Relaxed structures from a DFT study of one HF molecule in phosphosilicate glass with one P to eight Si (modelled as Si32P4O74)

They can include metastable forms, forms that only their symmetry keeps from distorting, and reference structures, such as a clean host or a free molecule. Many lattices were held, and may come from another functional. Learned potentials proposed many of the starting structures, and made any amorphous part.

A cell of the film with one added HF (1 F, 1 H, 74 O, 4 P and 32 Si atoms), relaxed in r2SCAN+rVV10:
112
Lattice="11.5615 0.1275 0.0346 0.1273 11.7925 -0.2104 0.0342 -0.2102 11.7808" pbc="T T T"
O 10.079 3.054 0.403
O 9.394 8.509 0.354
O 5.141 10.701 0.391
O 1.483 10.81 0.882
F 7.899 0.774 1.036
O 3.577 3.893 1.17
O 10.898 6.681 1.353
H 7.997 11.783 1.386
O 1.461 5.43 1.497
O 5.633 8.269 1.572
Si 4.888 9.715 1.632
Si 9.681 7.733 1.728
Si 9.799 3.405 1.945
O 3.347 9.403 1.951
O 8.386 4.173 2.076
Si 2.946 5.062 2.102
O 3.841 6.404 2.127
O 8.47 6.824 2.243
P 0.154 5.679 2.333
Si 2.036 10.277 2.284
O 11.014 4.398 2.409
O 7.833 10.606 2.479
O 6.259 5.721 2.565
Si 5.272 7.006 2.561
O 9.852 2.063 2.811
Si 7.833 5.482 2.86
O 5.346 10.639 2.923
O 10.034 8.688 2.958
O 0.959 9.324 2.995
O 10.595 11.231 3.018
O 2.425 11.522 3.24
P 6.779 10.836 3.477
O 2.683 4.584 3.594
Si 11.032 9.767 3.577
O 0.308 6.266 3.656
Si 10.332 0.921 3.841
O 5.318 7.678 4.039
O 6.665 0.484 4.277
O 0.255 1.199 4.291
O 2.719 2.167 4.362
O 8.175 5.271 4.426
Si 1.828 0.835 4.518
O 6.802 9.862 4.698
Si 2.412 3.671 4.878
O 9.204 0.839 5.023
O 7.485 2.86 5.154
Si 5.853 8.614 5.23
O 11.033 9.767 5.201
Si 7.677 1.275 5.301
O 0.929 3.728 5.508
Si 8.358 4.17 5.615
O 9.909 3.725 5.747
O 1.952 9.145 5.824
O 2.019 0.343 6.044
O 3.459 4.185 5.995
O 4.581 9.168 6.058
O 3.351 6.866 6.237
O 6.856 7.794 6.171
Si 0.487 9.51 6.427
Si 11.292 3.376 6.529
Si 3.206 8.45 6.562
O 7.108 0.744 6.758
O 11.519 1.832 6.979
O 7.74 4.824 6.952
Si 3.672 5.451 6.963
Si 1.032 0.559 7.324
O 9.225 7.746 7.3
O 0.46 10.891 7.296
O 5.204 5.403 7.433
O 0.119 8.304 7.446
Si 7.655 7.957 7.561
O 8.689 2.319 7.86
O 11.364 4.218 7.887
P 7.685 1.291 8.114
Si 6.679 5.332 8.055
O 2.967 8.684 8.139
O 2.672 5.324 8.218
O 7.409 9.401 8.208
Si 10.456 7.848 8.343
O 1.953 0.993 8.589
O 7.112 6.809 8.561
O 8.103 0.017 8.888
O 6.457 1.831 8.945
O 10.745 6.433 9.019
Si 11.147 4.912 9.296
Si 7.464 10.527 9.349
O 6.655 4.423 9.376
O 10.106 8.818 9.569
Si 2.671 8.592 9.72
O 5.951 10.896 9.7
Si 2.378 5.51 9.789
O 10.199 1.659 9.995
Si 6.623 3.004 10.101
O 0.961 4.793 10.118
Si 2.282 0.91 10.173
O 9.946 4.21 10.158
O 2.325 7.081 10.156
O 1.46 9.547 10.208
O 4.059 9.071 10.403
O 3.483 -0.124 10.495
O 3.569 4.816 10.627
Si 4.694 10.545 10.627
P 9.613 2.769 10.714
O 8.234 10.115 10.694
O 2.768 2.328 10.78
O 0.959 0.346 10.899
O 8.041 2.792 10.873
Si 9.661 9.419 10.993
O 5.358 2.907 11.091
Si 0.805 10.646 11.225
Si 3.828 3.399 11.367
O 10.798 10.461 11.453

A cell of the film with one added HF (1 F, 1 H, 74 O, 4 P and 32 Si atoms), relaxed in r2SCAN+rVV10:
112
Lattice="11.5615 0.1275 0.0346 0.1273 11.7925 -0.2104 0.0342 -0.2102 11.7808" pbc="T T T"
O 10.944 10.479 -0.135
O 9.39 8.38 0.25
O 4.951 10.437 0.236
O 9.959 3.683 0.343
O 1.852 10.731 0.846
O 3.674 3.724 1.317
O 11.042 6.639 1.282
O 1.548 5.261 1.541
Si 9.776 7.645 1.63
O 5.74 8.161 1.59
Si 5.102 9.652 1.607
Si 9.838 3.52 1.94
O 3.907 6.341 2.078
Si 3.051 4.975 2.158
O 8.615 6.707 2.212
P 0.262 5.685 2.336
O 3.657 9.472 2.304
Si 2.245 10.259 2.331
O 8.383 4.074 2.354
O 6.112 10.644 2.445
O 10.028 2.02 2.466
O 11.024 4.464 2.539
Si 5.292 6.967 2.618
O 6.317 5.721 2.663
O 10.59 11.256 2.748
O 10.143 8.685 2.775
O 1.039 9.353 2.867
Si 7.882 5.49 2.969
O 2.505 11.518 3.293
Si 11.084 9.828 3.362
Si 10.366 0.929 3.62
O 0.468 6.372 3.6
O 2.875 4.656 3.714
P 6.762 10.776 3.84
O 8.085 10.143 3.98
O 5.241 7.64 4.101
O 0.249 1.122 4.216
O 2.669 2.189 4.209
O 6.655 0.528 4.288
Si 1.825 0.851 4.491
O 8.171 5.418 4.556
O 9.22 0.995 4.773
Si 2.355 3.64 4.84
O 5.721 10.172 4.828
O 11.057 9.977 4.966
Si 7.723 1.354 5.241
O 7.474 2.939 5.156
O 0.798 3.723 5.242
Si 5.555 8.609 5.353
H 8.649 10.06 5.439
Si 8.326 4.244 5.673
O 9.867 3.809 5.806
O 1.806 9.085 5.772
O 2.045 0.477 6.047
O 2.863 6.571 6.149
O 6.878 8.154 6.137
O 3.184 3.922 6.193
Si 0.346 9.614 6.283
O 4.329 8.707 6.369
F 8.838 10.124 6.392
Si 11.306 3.467 6.452
Si 2.833 8.139 6.57
O 7.276 0.805 6.729
Si 3.536 5.31 6.924
O 5.146 5.404 6.918
O 11.528 1.942 6.954
O 7.697 4.805 7.043
O 11.342 8.563 7.239
O 0.419 10.974 7.181
Si 1.01 0.639 7.296
O 9.023 7.511 7.548
Si 7.5 8.009 7.627
O 11.595 4.402 7.729
O 8.861 2.308 7.925
Si 6.435 5.347 7.885
P 7.83 1.294 8.114
O 2.44 8.25 8.12
Si 10.376 7.903 8.321
O 2.995 5.305 8.43
O 6.69 6.844 8.416
O 7.367 9.319 8.529
O 1.856 1.035 8.626
O 8.189 -0.006 8.872
O 6.581 1.839 8.915
O 11.002 6.584 8.983
O 6.177 4.417 9.178
Si 11.301 5.024 9.169
O 10.136 8.915 9.549
Si 7.558 10.587 9.473
Si 2.675 8.467 9.682
O 6.072 11.06 9.841
O 10.012 4.293 9.861
Si 2.509 5.479 9.948
O 4.159 9.098 9.866
Si 6.524 3.082 9.992
O 1.042 4.796 10.092
Si 2.25 0.871 10.188
O 3.611 11.64 10.165
O 10.03 1.733 10.327
O 1.548 9.457 10.261
O 2.524 7.03 10.403
Si 4.698 10.506 10.456
P 9.542 3.049 10.69
O 7.968 3.219 10.748
O 8.401 10.281 10.821
O 0.964 0.244 10.939
O 2.747 2.247 10.89
O 3.574 4.733 10.883
Si 9.754 9.408 11.03
O 5.358 2.8 11.076
Si 0.954 10.538 11.31
Si 3.849 3.271 11.49

A cell of the film with one added HF (1 F, 1 H, 74 O, 4 P and 32 Si atoms), relaxed in r2SCAN+rVV10:
112
Lattice="11.5615 0.1275 0.0346 0.1273 11.7925 -0.2104 0.0342 -0.2102 11.7808" pbc="T T T"
O 5.03 10.486 0.184
O 9.426 8.376 0.324
O 9.894 3.873 0.397
O 1.636 10.82 0.855
O 3.678 3.703 1.318
O 11.09 6.667 1.354
O 1.556 5.226 1.585
O 5.725 8.236 1.615
Si 5.029 9.707 1.574
Si 9.801 7.644 1.705
Si 9.817 3.569 1.992
O 3.928 6.335 2.046
O 3.516 9.437 2.075
Si 3.081 4.965 2.163
O 8.653 6.674 2.253
Si 2.162 10.289 2.279
O 10.054 2.041 2.414
P 0.293 5.689 2.396
O 8.358 4.069 2.461
O 5.807 10.772 2.54
O 11.009 4.493 2.603
Si 5.273 7.024 2.622
O 6.323 5.8 2.733
O 10.546 11.25 2.761
O 10.15 8.654 2.876
Si 7.875 5.511 3.042
O 1 9.416 2.951
O 2.574 11.527 3.223
Si 11.031 9.851 3.439
Si 10.383 0.948 3.577
O 2.944 4.647 3.725
O 0.539 6.358 3.663
O 7.997 10.123 3.688
P 6.711 10.796 3.803
O 0.296 1.113 4.125
O 5.128 7.715 4.088
O 2.722 2.177 4.23
O 6.668 0.539 4.341
Si 1.867 0.833 4.439
O 8.166 5.434 4.63
O 9.264 1.05 4.751
Si 2.394 3.633 4.839
O 5.784 10.195 4.918
O 10.997 10.01 5.051
O 7.497 2.935 5.22
O 0.821 3.701 5.195
Si 7.764 1.349 5.253
Si 5.547 8.627 5.353
Si 8.343 4.244 5.725
O 1.807 9.078 5.778
O 9.893 3.83 5.854
O 2.052 0.402 5.988
O 6.876 8.056 6.059
O 3.183 3.932 6.214
O 2.861 6.583 6.164
Si 0.363 9.61 6.313
Si 11.351 3.432 6.418
O 4.345 8.714 6.413
Si 2.844 8.149 6.591
O 7.425 0.789 6.77
O 11.554 1.888 6.872
Si 3.553 5.326 6.924
O 5.165 5.443 6.878
O 7.711 4.77 7.111
O 0.462 10.96 7.227
Si 1.054 0.616 7.255
O 11.343 8.568 7.274
O 9.046 7.48 7.443
Si 7.517 7.961 7.539
O 0.168 4.172 7.685
Si 6.42 5.349 7.887
O 9.02 2.259 8.03
O 2.417 8.263 8.134
P 7.942 1.288 8.167
Si 10.374 7.816 8.29
O 7.467 9.382 8.266
O 3.055 5.331 8.447
O 6.723 6.848 8.416
O 1.907 1.066 8.566
O 8.248 -0.031 8.922
O 6.691 1.87 8.935
O 10.983 6.462 8.886
O 6.064 4.409 9.147
Si 11.376 4.937 9.134
Si 7.529 10.528 9.385
O 10.111 8.741 9.572
O 6.015 10.961 9.65
Si 2.624 8.466 9.705
O 10.139 4.131 9.829
O 4.107 9.074 9.912
Si 6.509 3.116 9.993
Si 2.541 5.481 9.958
Si 2.257 0.877 10.142
O 1.085 4.773 10.088
O 3.597 11.63 10.149
O 1.491 9.449 10.287
O 2.482 7.026 10.417
Si 4.69 10.494 10.418
O 9.733 1.704 10.66
O 7.935 3.498 10.713
O 8.277 10.06 10.733
O 0.924 0.262 10.825
P 9.458 3.14 10.793
O 2.743 2.245 10.872
O 3.59 4.738 10.908
Si 9.694 9.329 11.006
O 5.35 2.788 11.062
Si 0.848 10.581 11.253
H 8.532 1.019 11.351
Si 3.849 3.259 11.49
O 10.849 10.349 11.505
F 7.634 0.855 11.701

A cell of the film with one added HF (1 F, 1 H, 74 O, 4 P and 32 Si atoms), relaxed in r2SCAN+rVV10:
112
Lattice="11.5615 0.1275 0.0346 0.1273 11.7925 -0.2104 0.0342 -0.2102 11.7808" pbc="T T T"
O 4.965 10.475 0.214
O 9.379 8.411 0.295
O 10.055 3.508 0.359
O 1.779 10.71 0.863
O 3.68 3.764 1.311
O 11 6.628 1.288
O 1.538 5.302 1.507
O 5.741 8.213 1.591
Si 5.065 9.691 1.595
F 1.371 2.069 1.683
Si 9.761 7.66 1.666
Si 9.863 3.488 1.956
O 3.906 6.384 2.045
Si 3.04 5.028 2.124
O 8.582 6.744 2.236
H 2.055 2.218 2.32
O 8.402 4.106 2.264
P 0.251 5.686 2.326
O 3.608 9.464 2.255
Si 2.208 10.265 2.344
O 11.035 4.456 2.543
O 5.966 10.742 2.46
O 9.972 2.022 2.584
O 6.305 5.723 2.617
Si 5.301 6.992 2.591
O 10.174 8.657 2.825
O 10.586 11.243 2.827
Si 7.87 5.484 2.933
O 1.032 9.379 2.966
O 2.511 11.536 3.291
Si 11.062 9.816 3.451
O 0.47 6.365 3.593
Si 10.349 0.913 3.699
O 2.845 4.694 3.676
O 8.081 10.136 3.757
P 6.774 10.777 3.783
O 2.605 2.229 4.093
O 5.25 7.63 4.088
O 6.661 0.524 4.306
O 0.233 1.098 4.301
Si 1.82 0.863 4.489
O 8.148 5.363 4.519
Si 2.367 3.674 4.814
O 5.793 10.153 4.835
O 9.225 0.956 4.874
O 11.035 9.925 5.068
O 7.463 2.908 5.195
Si 7.713 1.321 5.275
O 0.841 3.742 5.312
Si 5.624 8.594 5.327
Si 8.329 4.22 5.66
O 9.877 3.781 5.758
O 1.881 9.068 5.778
O 2.121 0.586 6.049
O 3.297 3.918 6.108
O 6.964 8.096 6.066
O 2.946 6.557 6.154
Si 0.436 9.604 6.317
O 4.421 8.681 6.383
Si 11.293 3.458 6.463
Si 2.92 8.125 6.578
O 7.266 0.76 6.766
Si 3.574 5.276 6.935
O 11.534 1.939 6.972
O 7.734 4.833 7.026
O 5.172 5.389 7.082
O 0.533 10.99 7.168
Si 1.069 0.68 7.298
O 11.456 8.596 7.341
O 9.142 7.529 7.451
Si 7.608 7.995 7.544
O 11.49 4.39 7.753
O 8.804 2.358 7.91
Si 6.527 5.365 7.949
P 7.799 1.324 8.13
O 2.509 8.239 8.122
Si 10.44 7.887 8.34
O 7.554 9.409 8.294
O 2.891 5.207 8.381
O 6.818 6.884 8.422
O 1.907 1.093 8.62
O 8.2 0.057 8.926
O 6.546 1.864 8.927
O 11.033 6.568 9.026
Si 11.266 4.995 9.209
O 6.37 4.467 9.281
Si 7.577 10.564 9.4
O 10.112 8.867 9.568
Si 2.653 8.406 9.702
O 6.051 10.912 9.716
O 9.967 4.328 9.948
Si 2.469 5.4 9.919
Si 6.591 3.077 10.049
O 4.143 8.99 9.955
O 1.017 4.699 10.106
O 3.619 11.562 10.08
Si 2.291 0.844 10.174
O 10.182 1.759 10.177
O 1.522 9.394 10.282
O 2.456 6.95 10.367
Si 4.694 10.435 10.426
P 9.615 2.989 10.692
O 8.035 3.052 10.81
O 3.584 4.691 10.824
O 8.356 10.228 10.775
O 0.994 0.203 10.886
O 2.838 2.182 10.901
Si 9.73 9.399 11.034
O 5.414 2.831 11.123
Si 0.934 10.522 11.295
Si 3.881 3.259 11.492
O 10.939 10.306 11.603

A cell of the film with one added HF (1 F, 1 H, 74 O, 4 P and 32 Si atoms), relaxed in r2SCAN+rVV10:
112
Lattice="11.5615 0.1275 0.0346 0.1273 11.7925 -0.2104 0.0342 -0.2102 11.7808" pbc="T T T"
O 4.913 10.413 0.194
O 9.962 3.608 0.339
O 9.342 8.405 0.288
O 1.749 10.718 0.895
O 3.647 3.791 1.316
O 10.969 6.636 1.301
O 1.499 5.303 1.529
O 5.71 8.212 1.612
Si 5.037 9.695 1.601
F 3.932 1.11 1.697
Si 9.719 7.66 1.665
Si 9.8 3.505 1.936
Si 3.006 5.04 2.14
O 3.859 6.404 2.071
O 8.547 6.729 2.226
O 8.346 4.093 2.311
P 0.206 5.682 2.339
O 3.591 9.477 2.288
H 3.659 1.65 2.419
Si 2.177 10.25 2.37
O 5.977 10.738 2.436
O 9.964 2.013 2.493
O 10.998 4.441 2.526
O 6.259 5.73 2.642
Si 5.259 7.003 2.614
O 10.113 8.67 2.821
O 10.58 11.253 2.803
O 0.989 9.342 2.949
Si 7.825 5.491 2.953
Si 11.026 9.818 3.435
O 2.434 11.492 3.36
Si 10.327 0.933 3.649
O 0.408 6.344 3.617
O 2.828 4.687 3.689
O 8.059 10.174 3.806
P 6.744 10.799 3.78
O 2.652 2.2 4.111
O 5.211 7.64 4.11
O 0.211 1.166 4.231
O 6.62 0.552 4.291
Si 1.782 0.881 4.496
O 8.115 5.394 4.538
O 9.199 1.001 4.814
Si 2.359 3.649 4.811
O 5.737 10.18 4.812
O 10.99 9.957 5.048
O 7.44 2.932 5.2
Si 7.69 1.343 5.251
O 0.821 3.691 5.281
Si 5.565 8.63 5.335
Si 8.303 4.244 5.673
O 9.855 3.822 5.771
O 1.819 9.084 5.767
O 2.042 0.611 6.064
O 3.252 3.926 6.124
O 2.895 6.575 6.141
O 6.899 8.152 6.095
Si 0.375 9.619 6.306
O 4.351 8.72 6.378
Si 11.275 3.463 6.452
Si 2.857 8.143 6.568
O 7.273 0.766 6.744
Si 3.543 5.301 6.917
O 11.46 1.94 6.974
O 7.705 4.846 7.042
O 5.146 5.421 7.007
O 0.466 10.995 7.176
Si 0.996 0.688 7.315
O 11.381 8.603 7.311
O 9.065 7.559 7.467
Si 7.532 8.021 7.574
O 11.537 4.4 7.731
O 8.79 2.366 7.918
Si 6.468 5.378 7.926
P 7.785 1.329 8.117
O 2.429 8.245 8.109
Si 10.382 7.901 8.33
O 2.913 5.247 8.388
O 6.746 6.889 8.427
O 7.47 9.415 8.358
O 1.824 1.091 8.648
O 8.179 0.058 8.911
O 6.519 1.865 8.897
O 10.978 6.572 8.989
O 6.256 4.461 9.237
Si 11.262 5.01 9.178
Si 7.545 10.597 9.431
O 10.087 8.877 9.57
Si 2.644 8.441 9.678
O 6.036 10.998 9.767
O 9.963 4.31 9.886
Si 2.472 5.438 9.921
O 4.131 9.061 9.85
Si 6.522 3.083 10.012
O 1.004 4.761 10.094
O 3.589 11.615 10.104
Si 2.238 0.865 10.2
O 10.099 1.748 10.244
O 1.525 9.423 10.294
O 2.488 6.99 10.369
Si 4.666 10.479 10.423
P 9.551 3.018 10.675
O 7.973 3.12 10.761
O 3.557 4.703 10.838
O 8.346 10.257 10.792
O 0.957 0.22 10.941
O 2.742 2.225 10.921
Si 9.706 9.402 11.039
O 5.354 2.814 11.092
Si 0.916 10.523 11.322
Si 3.837 3.261 11.502
O 10.925 10.287 11.621
